Relaxed point defects in Ac3MnSi5 (Fdd2)

Each is one defect in a periodic cell, named by the atoms that it adds and removes. Nearby atoms may have rearranged, and its site needn't be the most stable one. Unless it was free, the lattice is the bulk crystal's, which may come from another functional.

One Mn vacancy (Ac18Mn5Si30, net moment 18.6 μB), relaxed in r2SCAN:
53
Lattice="0 -9.4304 -7.2742 9.4636 0 7.2742 18.9273 -18.8607 14.5485" pbc="T T T"
Si 4.76 -10.924 -2.443
Mn 6.295 -9.423 -1.196
Si 3.257 -6.284 -1.224
Ac 9.464 -9.43 0.05
Ac 3.126 -3.157 -0.029
Si 9.507 -12.65 1.193
Si 6.31 -9.419 1.233
Mn 11.05 -14.133 2.435
Si 7.81 -11.045 2.423
Mn 7.878 -4.727 2.435
Si 4.647 -1.605 2.431
Ac 11.065 -17.298 3.607
Ac 14.195 -14.146 3.686
Ac 10.977 -10.938 3.66
Ac 7.95 -7.923 3.66
Si 14.167 -17.367 4.831
Si 11.126 -7.811 4.8
Si 11.028 -14.131 4.858
Si 7.899 -4.73 4.858
Si 15.67 -22.007 6.05
Si 15.869 -15.78 6.059
Si 12.522 -12.511 6.059
Si 9.406 -3.127 6.065
Ac 12.641 -15.695 7.233
Ac 15.75 -12.596 7.233
Ac 9.505 -6.315 7.235
Ac 15.808 -18.884 7.309
Ac 12.583 -9.407 7.309
Si 18.884 -25.071 8.467
Si 18.927 -18.861 8.509
Si 15.748 -15.659 8.453
Si 12.643 -12.632 8.453
Si 12.592 -6.211 8.464
Si 20.581 -26.676 9.698
Si 20.414 -20.436 9.71
Si 17.44 -17.285 9.71
Mn 14.195 -14.146 9.68
Si 14.28 -7.825 9.705
Ac 20.502 -23.556 10.934
Ac 17.326 -20.424 10.882
Ac 17.353 -14.165 10.934
Ac 14.156 -10.992 10.866
Si 23.659 -23.576 12.095
Si 20.526 -20.36 12.115
Si 17.328 -17.362 12.115
Si 17.265 -11.05 12.075
Si 18.985 -15.733 13.34
Mn 22.096 -18.868 13.353
Ac 25.265 -25.134 14.52
Ac 18.886 -12.546 14.509
Si 25.262 -22.08 15.739
Si 22.081 -18.872 15.782
Ac 23.699 -17.299 18.14
